Relaxed surfaces of Mg20Sb13 (P-1)

Miller indices refer to the conventional cell with roughly a = 9.1 Å, b = 9.1 Å, c = 25.8 Å, alpha = 86.5°, beta = 81.9°, gamma = 60.0°. A slab's termination, or an adsorbate's site, needn't be the most stable one. Unless it was free, the lattice is the bulk crystal's, which may come from another functional.

A (001) slab (40 Mg and 26 Sb atoms), relaxed in r2SCAN+rVV10:
66
Lattice="9.1338 0 0 4.5716 7.9135 0 0 0 39.726" pbc="T T F"
Sb 9.863 6.781 7.184
Mg 11.752 7.87 8.761
Mg 3.93 0.268 9.205
Mg 10.395 4.9 9.204
Mg 6.112 4.613 9.805
Sb 1.644 2.034 10.348
Sb 6.132 1.92 10.637
Sb 3.791 5.977 10.637
Sb 8.274 5.862 11.027
Mg 3.792 3.273 11.638
Mg 8.504 3.101 11.699
Mg 5.999 7.443 11.697
Mg 10.614 7.214 11.854
Mg 1.65 2.036 13.561
Mg 6.142 1.965 13.669
Mg 3.836 5.962 13.668
Mg 8.297 5.875 13.907
Sb 8.464 3.187 14.61
Sb 3.887 3.328 14.56
Sb 6.053 7.364 14.609
Sb 10.663 7.241 14.664
Mg 3.803 0.715 16.309
Mg 8.433 0.679 16.295
Mg 6.09 4.602 16.345
Mg 10.719 4.565 16.309
Sb 8.391 5.93 17.846
Sb 1.585 2 17.942
Sb 6.123 1.985 17.894
Sb 3.844 5.939 17.894
Mg 3.865 3.317 18.946
Mg 8.411 3.302 18.9
Mg 10.674 7.249 18.861
Mg 6.127 7.264 18.9
Mg 6.133 1.985 20.826
Mg 3.849 5.947 20.826
Mg 8.395 5.932 20.78
Mg 1.586 2.001 20.865
Sb 8.416 3.311 21.832
Sb 10.675 7.249 21.784
Sb 6.137 7.265 21.832
Sb 3.87 3.32 21.88
Mg 3.886 0.62 23.417
Mg 8.39 0.656 23.431
Mg 6.17 4.648 23.381
Mg 10.675 4.684 23.417
Sb 6.207 1.885 25.117
Sb 1.598 2.008 25.062
Sb 3.797 6.062 25.116
Sb 8.373 5.921 25.166
Mg 3.964 3.375 25.819
Mg 8.425 3.287 26.058
Mg 6.118 7.284 26.057
Mg 10.61 7.213 26.164
Mg 1.646 2.036 27.872
Mg 6.261 1.806 28.029
Mg 3.757 6.148 28.027
Mg 8.468 5.976 28.088
Sb 3.986 3.387 28.699
Sb 8.469 3.272 29.089
Sb 6.128 7.329 29.089
Sb 10.616 7.216 29.378
Mg 6.148 4.636 29.921
Mg 3.758 1.067 30.521
Mg 10.999 4.349 30.522
Mg 9.642 1.379 30.965
Sb 2.397 2.468 32.542

A (001) slab (40 Mg and 26 Sb atoms), relaxed in r2SCAN+rVV10:
66
Lattice="9.1338 0 0 4.5716 7.9135 0 0 0 39.726" pbc="T T F"
Sb 9.884 6.794 7.174
Mg 11.772 7.883 8.754
Mg 3.939 0.266 9.195
Mg 10.396 4.911 9.195
Mg 6.115 4.617 9.712
Sb 1.652 2.04 10.356
Sb 6.136 1.924 10.638
Sb 3.796 5.982 10.638
Sb 8.266 5.859 11.016
Mg 3.809 3.285 11.628
Mg 8.5 3.106 11.688
Mg 6 7.441 11.688
Mg 10.607 7.211 11.853
Mg 1.658 2.042 13.54
Mg 6.147 1.96 13.66
Mg 3.833 5.973 13.66
Mg 8.294 5.875 13.891
Sb 8.469 3.188 14.604
Sb 3.894 3.334 14.557
Sb 6.057 7.372 14.604
Sb 10.656 7.239 14.669
Mg 3.802 0.717 16.299
Mg 8.431 0.68 16.288
Mg 6.091 4.601 16.337
Mg 10.718 4.563 16.299
Sb 8.387 5.927 17.845
Sb 1.587 2.001 17.948
Sb 6.123 1.986 17.894
Sb 3.845 5.939 17.894
Mg 3.867 3.319 18.947
Mg 8.411 3.301 18.9
Mg 10.672 7.247 18.854
Mg 6.126 7.264 18.9
Mg 6.134 1.985 20.826
Mg 3.849 5.948 20.826
Mg 8.393 5.93 20.779
Mg 1.589 2.002 20.872
Sb 8.416 3.31 21.832
Sb 10.673 7.248 21.778
Sb 6.137 7.263 21.832
Sb 3.874 3.322 21.881
Mg 3.887 0.619 23.427
Mg 8.391 0.655 23.438
Mg 6.17 4.648 23.389
Mg 10.676 4.686 23.426
Sb 6.204 1.878 25.122
Sb 1.604 2.01 25.057
Sb 3.791 6.061 25.122
Sb 8.367 5.915 25.169
Mg 3.966 3.374 25.835
Mg 8.427 3.276 26.066
Mg 6.113 7.289 26.066
Mg 10.603 7.207 26.186
Mg 1.653 2.038 27.873
Mg 6.26 1.808 28.038
Mg 3.76 6.143 28.038
Mg 8.452 5.964 28.098
Sb 3.994 3.39 28.71
Sb 8.465 3.267 29.088
Sb 6.124 7.325 29.088
Sb 10.608 7.209 29.37
Mg 6.145 4.633 30.014
Mg 3.749 1.07 30.531
Mg 10.998 4.338 30.531
Mg 9.622 1.366 30.972
Sb 2.377 2.455 32.552

A (102) slab (80 Mg and 52 Sb atoms), relaxed in r2SCAN+rVV10 with the first 54 atoms held:
132
Lattice="9.1338 0 0 1.5678 28.4608 0 0 0 27.9619" pbc="T T F"
Sb 2.232 1.861 11.48
Mg 6.17 15.33 11.478
Sb 6.859 1.75 11.605
Mg 1.509 15.304 11.624
Sb 5.499 10.051 11.677
Sb 6.114 22.067 11.919
Sb 9.055 5.979 12.027
Sb 1.588 22.053 11.951
Mg 6.154 28.206 12.002
Mg 10.681 28.207 12.008
Sb 4.597 5.921 12.18
Sb 8.393 13.731 12.226
Mg 3.85 20.03 12.376
Mg 8.409 19.966 12.393
Sb 3.84 13.963 12.468
Sb 8.429 26.126 12.475
Sb 3.842 26.194 12.482
Mg 2.26 4.52 12.68
Mg 1.642 11.829 12.807
Sb 6.124 17.954 12.784
Mg 6.833 4.414 12.878
Sb 1.53 17.916 12.882
Mg 6.09 12.278 13.115
Mg 1.579 24.675 13.24
Mg 6.124 24.69 13.208
Mg 8.355 16.45 13.562
Mg 3.862 16.541 13.698
Mg 2.259 1.461 14.264
Mg 6.899 1.552 14.4
Mg 6.11 21.787 14.722
Mg 9.165 5.724 14.847
Mg 1.564 21.773 14.754
Sb 4.591 0.086 15.08
Mg 8.422 13.588 15.084
Sb 9.131 0.048 15.178
Mg 4.479 6.173 15.155
Mg 3.861 13.482 15.282
Sb 2.281 4.039 15.494
Sb 3.846 20.269 15.48
Sb 8.394 20.337 15.487
Mg 3.838 26.433 15.586
Mg 8.413 26.497 15.568
Sb 6.861 4.271 15.736
Sb 1.524 12.081 15.782
Sb 6.199 12.024 15.935
Mg 1.535 18.257 15.96
Mg 6.141 18.255 15.954
Sb 1.574 24.396 16.043
Sb 6.101 24.41 16.011
Mg 4.612 2.698 16.338
Sb 0.621 7.951 16.285
Sb 8.395 16.252 16.356
Mg 9.085 2.672 16.483
Sb 3.889 16.141 16.482
Mg 2.471 5.062 7.3
Mg 6.959 4.648 7.515
Mg 10.473 25.286 7.744
Sb 0.276 3.499 7.866
Mg 5.955 25.107 7.933
Sb 4.575 3.384 8.009
Mg 4.871 9.069 8.12
Mg 3.88 17.199 8.121
Sb 7.024 7.332 8.216
Sb 2.43 7.746 8.252
Sb 8.287 23.662 8.315
Sb 3.579 23.803 8.287
Mg 8.5 16.857 8.426
Sb 6.084 15.65 8.637
Mg 2.167 1.347 8.682
Mg 9.149 9.374 8.681
Sb 10.456 27.931 8.685
Mg 6.526 1.172 8.789
Sb 1.731 15.574 8.776
Sb 5.927 27.774 8.818
Sb 3.912 19.828 9.105
Mg 6.359 21.49 9.121
Mg 1.586 21.647 9.085
Mg 9.424 6.114 9.242
Sb 5.224 11.518 9.183
Sb 8.546 19.576 9.233
Mg 4.574 6.1 9.359
Mg 3.928 13.987 9.545
Mg 8.268 26.386 9.685
Mg 3.566 26.453 9.666
Mg 6.118 18.255 9.98
Mg 1.751 18.238 10.094
Mg 7.953 11.378 10.367
Mg 2.717 10.226 10.618
Mg 9.057 3.313 10.705
Mg 4.591 3.291 10.87
Mg 6.815 7.596 11.144
Mg 3.836 23.579 11.102
Mg 8.429 23.53 11.163
Mg 8.44 10.406 16.818
Mg 8.393 22.933 16.799
Mg 3.852 22.884 16.859
Mg 1.53 14.711 17.092
Mg 3.404 7.776 17.344
Mg 6.198 14.689 17.257
Mg 7.301 6.624 17.595
Mg 5.938 28.225 17.867
Mg 1.57 28.207 17.982
Mg 4.122 20.01 18.296
Mg 8.555 20.077 18.277
Mg 2.192 4.015 18.417
Mg 1.547 11.902 18.603
Mg 5.83 11.888 18.72
Sb 8.277 26.887 18.729
Sb 0.897 6.484 18.779
Mg 10.464 24.973 18.841
Mg 6.102 24.815 18.877
Sb 3.777 26.635 18.857
Sb 1.762 18.689 19.144
Sb 4.39 2.428 19.185
Mg 8.728 16.83 19.173
Sb 9.171 2.352 19.325
Mg 6.105 8.629 19.281
Mg 3.954 16.655 19.28
Sb 6.366 18.532 19.277
Mg 6.755 1.145 19.536
Sb 8.535 22.801 19.647
Sb 3.691 10.257 19.709
Sb 8.231 10.67 19.746
Sb 4.109 22.66 19.675
Mg 2.241 0.803 19.841
Mg 1.25 8.933 19.842
Sb 1.546 14.618 19.953
Mg 1.734 21.356 20.029
Sb 5.845 14.503 20.095
Mg 6.349 21.177 20.218
Mg 8.295 13.354 20.447
Mg 3.65 12.941 20.662

A (11-1) slab (80 Mg and 52 Sb atoms), relaxed in r2SCAN+rVV10 with the first 60 atoms held:
132
Lattice="9.1391 0 0 2.5007 27.7795 0 0 0 28.9288" pbc="T T F"
Mg 2.297 4.508 11.648
Sb 4.661 17.26 11.634
Sb 4.838 25.548 11.622
Mg 6.84 4.488 11.685
Sb 9.308 25.529 11.67
Sb 7.086 21.283 12.027
Sb 2.454 21.431 12.119
Mg 2.529 27.586 12.224
Mg 7.048 27.573 12.225
Mg 9.29 12.653 12.364
Sb 4.568 5.926 12.51
Sb 9.139 5.923 12.457
Mg 4.474 12.714 12.464
Mg 7.444 18.246 12.695
Sb 2.294 1.816 12.786
Sb 6.844 1.787 12.833
Mg 4.824 22.848 12.816
Mg 9.28 22.86 12.801
Mg 2.297 7.994 13.034
Mg 6.851 7.959 13.037
Sb 6.93 13.941 13.324
Sb 2.244 14.192 13.328
Sb 9.195 9.981 13.53
Mg 9.145 3.237 13.611
Sb 4.511 10.031 13.644
Mg 4.562 3.241 13.659
Mg 9.107 16.068 13.809
Mg 4.683 15.676 13.917
Mg 6.891 11.313 14.442
Mg 4.829 25.597 14.434
Mg 2.24 11.495 14.495
Mg 9.316 25.779 14.487
Mg 2.386 21.417 15.012
Mg 7.1 21.024 15.12
Mg 4.562 6.076 15.318
Mg 9.145 6.072 15.269
Sb 2.558 27.062 15.285
Sb 7.013 27.112 15.399
Sb 4.825 22.9 15.601
Sb 9.277 23.152 15.605
Mg 2.271 1.319 15.894
Mg 6.855 1.354 15.892
Sb 2.274 7.497 16.142
Sb 6.862 7.526 16.096
Mg 2.245 14.244 16.113
Mg 6.928 14.233 16.127
Mg 8.764 18.846 16.234
Sb 9.139 3.387 16.419
Sb 4.568 3.39 16.471
Mg 2.595 24.379 16.464
Mg 6.918 24.439 16.564
Mg 4.539 9.506 16.705
Mg 9.16 9.52 16.704
Sb 4.615 15.661 16.81
Sb 9.121 15.81 16.902
Mg 6.867 4.825 17.244
Mg 2.271 4.805 17.281
Sb 2.231 11.544 17.307
Sb 6.899 11.564 17.258
Sb 2.407 19.833 17.295
Mg 9.376 22.604 7.12
Mg 4.764 22.871 7.596
Sb 9.393 19.891 7.718
Sb 7.181 24.141 7.941
Mg 6.967 18.513 8.138
Sb 2.372 24.122 8.072
Mg 4.568 3.041 8.219
Mg 2.598 18.004 8.22
Sb 4.712 20.175 8.153
Mg 9.137 3.015 8.295
Sb 2.281 4.513 8.788
Sb 6.854 4.471 8.832
Mg 4.779 26.225 8.849
Sb 4.565 0.333 8.939
Mg 9.351 26.124 8.86
Mg 6.799 11.041 8.952
Sb 9.143 0.317 9.062
Mg 2.315 11.176 9.098
Mg 7.285 21.367 9.144
Mg 4.179 15.706 9.191
Mg 2.222 21.299 9.236
Sb 9.105 12.461 9.485
Mg 9.138 6.475 9.639
Sb 4.582 12.667 9.564
Mg 4.524 6.481 9.658
Sb 6.781 8.38 9.82
Sb 2.302 8.466 9.817
Mg 2.31 1.707 9.985
Mg 6.828 1.672 10.008
Sb 7.031 16.68 10.133
Mg 6.972 13.967 10.432
Mg 9.084 9.79 10.727
Mg 7.073 24.056 10.767
Mg 4.57 9.792 10.862
Mg 2.501 24.1 10.905
Mg 4.7 19.976 11.042
Mg 2.368 17.116 17.887
Mg 4.567 12.993 18.023
Mg 2.498 27.3 18.066
Mg 9.135 13.036 18.161
Mg 7.124 27.302 18.202
Mg 9.235 23.126 18.497
Sb 9.177 20.413 18.796
Mg 2.258 7.606 18.944
Mg 6.879 7.641 18.92
Sb 2.265 0.846 19.111
Sb 6.925 0.933 19.108
Mg 4.568 2.838 19.29
Mg 9.183 2.832 19.271
Sb 2.487 24.426 19.365
Sb 7.102 24.631 19.443
Mg 4.846 15.794 19.693
Mg 2.889 21.387 19.737
Mg 8.922 15.726 19.785
Mg 4.753 25.916 19.83
Sb 4.564 8.996 19.867
Sb 9.142 8.98 19.989
Mg 9.409 26.052 19.977
Sb 2.287 4.8 20.141
Sb 6.853 4.842 20.097
Mg 2.289 10.867 20.08
Mg 6.857 10.968 20.069
Mg 4.57 6.298 20.633
Mg 9.139 6.272 20.709
Mg 4.47 19.088 20.709
Sb 2.357 16.918 20.776
Mg 9.24 18.58 20.79
Sb 4.696 12.971 20.857
Sb 9.027 12.952 20.987
Sb 6.815 17.202 21.211
Mg 2.304 14.221 21.333
Mg 6.832 14.489 21.808

A (012) slab (80 Mg and 52 Sb atoms), relaxed in r2SCAN+rVV10 with the first 54 atoms held:
132
Lattice="9.1344 0 0 -3.6382 30.2095 0 0 0 27.6386" pbc="T T F"
Mg 4.479 1.711 11.535
Mg -0.066 1.857 11.523
Mg 4.604 21.796 11.484
Mg 3.918 24.673 11.471
Sb 0 11.54 11.635
Sb 4.582 11.51 11.674
Mg 2.284 13.603 11.908
Mg 6.815 13.594 11.926
Sb 2.258 3.318 12.199
Sb 6.737 3.291 12.171
Sb -0.075 15.728 12.152
Sb 4.488 15.685 12.17
Mg -0.009 5.418 12.413
Mg 4.546 5.377 12.418
Sb 2.289 7.516 12.628
Sb 6.863 7.497 12.633
Mg 3.144 27.944 12.641
Mg 2.218 17.249 12.675
Mg 6.748 17.272 12.701
Mg -1.535 27.806 12.677
Sb 0.799 29.455 13.137
Sb 5.413 29.67 13.076
Mg 4.579 9.034 13.227
Mg 0.006 9.057 13.199
Sb -2.804 25.412 13.291
Mg 2.25 0.882 13.77
Mg 6.669 0.863 13.786
Mg -2.128 20.247 13.853
Mg 2.291 20.228 13.868
Sb 3.707 25.908 14.348
Mg -0.038 12.076 14.412
Mg 4.535 12.053 14.439
Sb 0.104 21.864 14.501
Sb 4.624 21.65 14.562
Mg 6.927 3.838 14.938
Mg 2.323 3.861 14.964
Sb 2.252 13.594 15.011
Sb 6.812 13.613 15.005
Mg -2.241 23.375 14.997
Mg 2.438 23.513 14.962
Mg -0.005 15.733 15.221
Mg 4.55 15.692 15.226
Sb 2.283 17.792 15.439
Sb 0.053 5.425 15.469
Sb 4.616 5.382 15.486
Sb 6.938 17.819 15.468
Mg 2.257 7.507 15.73
Mg 6.861 7.516 15.713
Sb -0.041 9.599 15.964
Sb 4.541 9.57 16.004
Mg 4.607 19.253 16.116
Mg 0.062 19.399 16.104
Mg -3.016 26.646 16.167
Mg 5.433 29.524 16.155
Mg 2.067 16.173 7.416
Mg 6.657 16.44 7.571
Sb 4.266 17.764 7.663
Sb -0.116 17.867 7.81
Mg 4.597 7.926 7.935
Mg 0.026 7.947 8.015
Sb 0.888 22.537 8.099
Sb 2.33 9.47 8.228
Sb 6.871 9.504 8.227
Mg 2.182 19.836 8.269
Mg -1.262 29.847 8.478
Sb 2.078 13.595 8.582
Sb 6.666 13.76 8.614
Mg 3.248 29.82 8.56
Sb 4.648 1.242 8.727
Sb 0.048 1.163 8.761
Mg -0.242 11.729 8.764
Mg 4.435 11.673 8.786
Mg -0.909 20.611 8.851
Sb 4.597 5.355 9.091
Mg 6.827 3.341 9.25
Sb 0.022 5.352 9.186
Mg 2.311 3.383 9.293
Mg -0.143 15.141 9.417
Mg 4.32 15.154 9.372
Mg 0.867 25.295 9.455
Sb -1.283 27.268 9.664
Sb 3.191 27.181 9.791
Mg 6.858 6.847 9.894
Mg 2.34 6.869 9.881
Mg 5.55 28.711 10.309
Mg 4.534 18.153 10.44
Mg 0.916 28.811 10.388
Mg -0.081 18.161 10.636
Mg 1.746 22.559 10.775
Mg 2.286 9.941 11.007
Mg 6.853 9.923 11.021
Sb 6.726 19.787 11.109
Sb 2.274 19.708 11.17
Sb 6.949 1.323 16.53
Sb 2.267 1.402 16.469
Mg 2.255 11.169 16.632
Mg 6.822 11.187 16.618
Mg -0.843 28.76 16.864
Mg 4.622 2.949 17.003
Mg 0.007 2.957 17.199
Mg -0.013 22.508 17.25
Mg 4.488 22.608 17.33
Mg 6.817 14.263 17.745
Mg 2.201 14.241 17.758
Sb -2.288 24.138 17.847
Sb 2.185 24.052 17.975
Mg 4.684 5.969 18.222
Mg 0.036 26.025 18.183
Mg 0.221 5.956 18.267
Mg 2.23 17.727 18.345
Mg 6.848 17.769 18.389
Sb -0.056 15.755 18.547
Sb 4.519 15.758 18.452
Mg 5.45 0.499 18.788
Mg 0.106 9.437 18.852
Mg 4.783 9.381 18.874
Sb -0.107 19.868 18.911
Sb 4.493 19.947 18.878
Sb 7.01 7.35 19.025
Sb 2.463 7.515 19.057
Mg -2.345 21.499 19.079
Mg 2.165 21.473 19.161
Mg 2.359 1.274 19.369
Sb 2.211 11.64 19.411
Sb 6.805 11.606 19.412
Sb 0.015 28.782 19.54
Mg 4.515 13.163 19.624
Mg -0.056 13.184 19.704
Sb 4.657 3.243 19.829
Sb 0.275 3.346 19.975
Mg 7.018 4.67 20.068
Mg 2.474 4.937 20.222

A (011) slab (80 Mg and 52 Sb atoms), relaxed in r2SCAN+rVV10 with the first 66 atoms held:
132
Lattice="9.1344 0 0 0.9343 26.8354 0 0 0 30.5717" pbc="T T F"
Sb 0.809 19.683 11.805
Sb 5.424 19.906 11.799
Sb 3.109 23.842 11.878
Sb 7.765 23.861 11.912
Mg 4.618 9.06 12.145
Mg 6.904 13.331 12.09
Mg 2.448 13.474 12.09
Sb 3.717 15.946 12.093
Mg 9.206 9.205 12.17
Mg 2.295 3.744 12.473
Mg 6.867 3.763 12.478
Mg 0.918 25.8 12.637
Mg 5.498 25.841 12.643
Mg 3.042 21.087 12.837
Mg 7.757 21.109 12.826
Sb 2.301 0.963 13.375
Sb 6.862 0.983 13.374
Sb 4.573 5.128 13.416
Sb 9.154 5.089 13.447
Mg 6.129 16.207 14.039
Mg 9.101 11.821 14.072
Mg 4.507 11.86 14.111
Mg 2.253 7.045 14.21
Mg 6.857 7.058 14.196
Mg 4.579 2.334 14.312
Mg 9.152 2.304 14.333
Mg 5.444 18.997 14.744
Mg 3.299 23.681 14.694
Mg 7.829 23.697 14.724
Sb 9.06 9.009 14.968
Sb 4.498 9.055 14.962
Sb 2.201 13.212 14.983
Sb 6.808 13.292 14.953
Sb 7.812 20.802 15.619
Sb 3.285 20.882 15.589
Sb 0.988 25.039 15.61
Sb 5.56 25.085 15.604
Mg 6.791 10.397 15.847
Mg 9.176 15.097 15.827
Mg 2.186 10.413 15.878
Mg 4.534 4.954 16.239
Mg 9.107 4.925 16.26
Mg 2.299 0.214 16.362
Mg 6.829 0.201 16.376
Mg 8.491 17.887 16.533
Mg 0.979 22.234 16.46
Mg 5.52 22.273 16.5
Sb 4.532 2.169 17.125
Sb 9.113 2.13 17.156
Sb 2.25 6.295 17.197
Sb 6.824 6.276 17.197
Mg 2.444 13.007 17.735
Mg 6.863 12.985 17.746
Mg 4.568 8.294 17.935
Mg 9.122 8.253 17.929
Mg 2.257 3.515 18.098
Mg 6.818 3.495 18.094
Mg 5.414 24.889 18.402
Mg 10.002 25.034 18.427
Sb 1.769 18.148 18.479
Mg 3.038 20.62 18.481
Mg 7.716 20.763 18.482
Sb 6.856 10.233 18.659
Sb 2.376 10.252 18.694
Sb 9.196 14.188 18.772
Sb 4.677 14.411 18.767
Mg 7.641 21.432 7.342
Mg 3.133 21.486 7.444
Sb 3.15 18.711 7.848
Sb 7.605 18.672 7.784
Mg 5.356 16.831 7.913
Sb 0.795 22.843 7.993
Sb 5.42 22.982 8.027
Mg 9.128 2.58 8.924
Mg 0.803 19.816 8.879
Mg 5.389 20.063 8.899
Mg 4.564 2.561 9.025
Mg 3.173 24.72 9.103
Mg 7.765 24.698 9.096
Sb 10.054 26.665 9.406
Mg 4.45 14.59 9.464
Sb 2.273 4.001 9.633
Sb 6.853 4.011 9.635
Sb 5.492 26.654 9.555
Mg 2.323 10.439 10.342
Mg 6.973 10.467 10.337
Mg 2.241 1.071 10.568
Mg 6.868 1.075 10.572
Mg 4.594 5.856 10.626
Mg 7.586 18.411 10.65
Mg 9.165 5.858 10.661
Mg 3.152 18.324 10.706
Mg 0.847 22.426 10.788
Mg 5.441 22.615 10.859
Sb 2.304 7.795 11.048
Sb 6.939 7.82 11.048
Sb 4.633 11.833 11.045
Sb 9.243 11.975 11.11
Sb 6.471 15.857 11.186
Sb 8.149 18.237 19.386
Sb 5.377 22.119 19.462
Sb 0.853 22.261 19.527
Sb 3.182 26.299 19.524
Sb 7.681 26.274 19.524
Mg 9.179 11.479 19.712
Mg 4.638 11.668 19.784
Mg 4.521 1.4 19.911
Mg 9.092 1.403 19.946
Mg 7.034 15.683 19.922
Mg 2.333 15.77 19.866
Mg 2.311 6.188 20.004
Mg 6.817 6.183 20
Mg 7.647 23.627 20.235
Mg 3.163 23.655 20.229
Sb 6.833 3.248 20.937
Sb 2.278 3.258 20.938
Sb 9.128 7.44 21.017
Mg 1.036 19.504 21.108
Sb 4.566 7.429 21.166
Mg 9.122 4.697 21.547
Mg 2.312 9.374 21.469
Mg 6.855 9.396 21.475
Mg 4.558 4.678 21.647
Mg 9.231 14.031 21.672
Mg 4.683 14.278 21.693
Sb 9.2 11.112 22.545
Sb 4.691 11.251 22.578
Sb 2.336 15.383 22.724
Mg 9.264 17.263 22.658
Sb 7.015 15.422 22.787
Mg 2.353 12.608 23.128
Mg 6.979 12.662 23.23

A (011) slab (120 Mg and 78 Sb atoms), relaxed in r2SCAN+rVV10 with the first 66 atoms held:
198
Lattice="9.1344 0 0 0.9343 26.8354 0 0 0 38.1056" pbc="T T F"
Sb 7.812 20.802 15.619
Sb 3.285 20.882 15.589
Sb 0.988 25.039 15.61
Sb 5.56 25.085 15.604
Mg 6.791 10.397 15.847
Mg 9.176 15.097 15.827
Mg 2.186 10.413 15.878
Mg 4.534 4.954 16.239
Mg 9.107 4.925 16.26
Mg 2.299 0.214 16.362
Mg 6.829 0.201 16.376
Mg 8.491 17.887 16.533
Mg 0.979 22.234 16.46
Mg 5.52 22.273 16.5
Sb 4.532 2.169 17.125
Sb 9.113 2.13 17.156
Sb 2.25 6.295 17.197
Sb 6.824 6.276 17.197
Mg 2.444 13.007 17.735
Mg 6.863 12.985 17.746
Mg 4.568 8.294 17.935
Mg 9.122 8.253 17.929
Mg 2.257 3.515 18.098
Mg 6.818 3.495 18.094
Mg 5.414 24.889 18.402
Mg 10.002 25.034 18.427
Sb 1.769 18.148 18.479
Mg 3.038 20.62 18.481
Mg 7.716 20.763 18.482
Sb 6.856 10.233 18.659
Sb 2.376 10.252 18.694
Sb 9.196 14.188 18.772
Sb 4.677 14.411 18.767
Sb 5.371 22.103 19.339
Sb 0.851 22.325 19.333
Sb 3.192 26.28 19.446
Sb 7.671 26.261 19.412
Mg 2.332 15.751 19.624
Mg 7.01 15.893 19.624
Sb 8.279 18.365 19.627
Mg 9.18 11.48 19.679
Mg 4.634 11.624 19.704
Mg 2.295 6.183 20.012
Mg 6.856 6.163 20.007
Mg 4.546 1.384 20.171
Mg 9.125 1.425 20.177
Mg 3.184 23.529 20.36
Mg 7.604 23.507 20.371
Sb 2.289 3.402 20.908
Sb 6.863 3.383 20.909
Sb 9.135 7.548 20.95
Sb 4.582 7.509 20.981
Mg 4.528 14.241 21.606
Mg 9.069 14.28 21.645
Mg 1.557 18.627 21.573
Mg 2.284 9.478 21.73
Mg 6.815 9.464 21.744
Mg 9.141 4.753 21.846
Mg 4.579 4.724 21.867
Mg 7.861 26.1 22.228
Mg 0.871 21.416 22.278
Mg 3.257 26.116 22.258
Sb 4.488 11.428 22.502
Sb 9.059 11.474 22.496
Sb 6.763 15.632 22.517
Sb 2.236 15.712 22.487
Mg 7.541 21.486 7.318
Mg 3.059 21.549 7.386
Sb 7.482 18.721 7.698
Sb 3.08 18.777 7.725
Mg 5.241 16.898 7.806
Sb 9.846 22.88 7.945
Sb 5.335 23.009 8.081
Mg 0.712 19.815 8.742
Mg 9.126 2.572 8.937
Mg 5.294 20.111 8.889
Mg 4.561 2.565 9.038
Mg 7.729 24.668 9.143
Mg 3.115 24.688 9.165
Sb 10.039 26.664 9.417
Sb 5.482 26.657 9.541
Sb 2.27 3.996 9.632
Sb 6.855 4.005 9.631
Mg 4.74 14.882 9.789
Mg 2.362 10.483 10.399
Mg 7.003 10.506 10.369
Mg 7.472 18.406 10.546
Mg 2.232 1.063 10.585
Mg 6.854 1.074 10.586
Mg 3.124 18.294 10.579
Mg 4.606 5.819 10.665
Mg 9.176 5.816 10.692
Mg 9.91 22.383 10.733
Mg 5.362 22.637 10.933
Sb 2.345 7.794 10.991
Sb 6.944 7.813 10.977
Sb 4.663 11.917 11.027
Sb 9.282 11.983 11.113
Sb 0.74 19.609 11.625
Sb 6.6 16.036 11.763
Sb 5.325 19.923 11.806
Sb 2.98 23.801 11.923
Sb 7.736 23.825 11.954
Mg 4.653 9.021 12.111
Mg 9.218 9.063 12.146
Mg 6.967 13.372 12.093
Mg 2.506 13.666 12.127
Sb 3.776 16.185 12.322
Mg 2.317 3.703 12.462
Mg 6.891 3.713 12.462
Mg 10.011 25.827 12.489
Mg 5.506 25.91 12.511
Mg 2.906 20.992 12.81
Mg 7.736 21.012 12.793
Sb 2.311 0.95 13.396
Sb 6.881 0.968 13.398
Sb 4.602 5.095 13.455
Sb 9.174 5.064 13.481
Mg 9.121 11.765 14.011
Mg 4.513 11.861 14.013
Mg 2.29 7.103 14.098
Mg 6.868 7.098 14.112
Mg 4.593 2.292 14.324
Mg 9.168 2.265 14.347
Mg 6.417 16.275 14.652
Mg 3.296 23.68 14.704
Mg 7.835 23.69 14.744
Mg 5.386 19.017 14.768
Sb 9.068 9.001 14.943
Sb 4.503 9.082 14.905
Sb 2.195 13.189 14.949
Sb 6.83 13.204 14.945
Sb 4.61 0.596 23.201
Sb 0.045 0.677 23.163
Sb 3.218 23.309 23.161
Sb 7.853 23.325 23.156
Mg 4.662 17.497 23.338
Mg 2.212 12.823 23.362
Mg 6.752 12.834 23.401
Mg 3.631 20.238 23.454
Mg 4.52 7.386 23.782
Mg 9.08 7.413 23.758
Mg 2.246 2.58 23.994
Mg 6.823 2.576 24.007
Mg 0.926 24.749 24.095
Mg 5.535 24.653 24.092
Sb 9.074 4.614 24.625
Sb 4.511 4.583 24.651
Sb 2.232 8.71 24.707
Sb 6.802 8.728 24.709
Mg 2.312 15.502 25.312
Mg 7.142 15.522 25.296
Mg 2.222 5.965 25.643
Mg 6.797 5.975 25.644
Mg 4.542 10.603 25.595
Mg 9.171 10.686 25.616
Sb 6.271 20.328 25.784
Mg 9.03 0.615 25.96
Mg 4.461 0.657 25.994
Mg 7.542 22.848 25.979
Mg 3.081 23.142 26.013
Sb 2.312 12.689 26.152
Sb 7.068 12.713 26.182
Sb 4.722 16.591 26.3
Sb 3.448 20.477 26.343
Sb 9.307 16.904 26.481
Sb 9.9 24.53 26.993
Sb 2.169 1.865 27.129
Sb 6.768 1.884 27.114
Sb 5.384 24.597 27.079
Mg 4.686 13.877 27.172
Mg 4.507 3.859 27.441
Mg 9.071 3.863 27.414
Mg 9.272 14.13 27.373
Mg 2.26 8.604 27.52
Mg 6.881 8.615 27.521
Mg 6.924 18.22 27.527
Mg 2.575 18.108 27.56
Mg 3.045 26.007 27.737
Mg 7.685 26.031 27.707
Mg 5.308 21.632 28.316
Sb 2.258 5.674 28.475
Sb 6.844 5.682 28.474
Sb 4.566 9.857 28.565
Sb 9.143 9.849 28.689
Mg 6.932 11.825 28.94
Mg 2.319 11.846 28.962
Mg 4.553 7.114 29.068
Mg 9.122 7.107 29.169
Mg 4.754 16.402 29.216
Mg 9.335 16.698 29.364
Sb 4.712 13.504 30.025
Sb 9.337 13.634 30.161
Mg 4.806 19.615 30.299
Sb 6.968 17.737 30.381
Sb 2.565 17.792 30.408
Mg 6.988 14.964 30.72
Mg 2.507 15.028 30.788
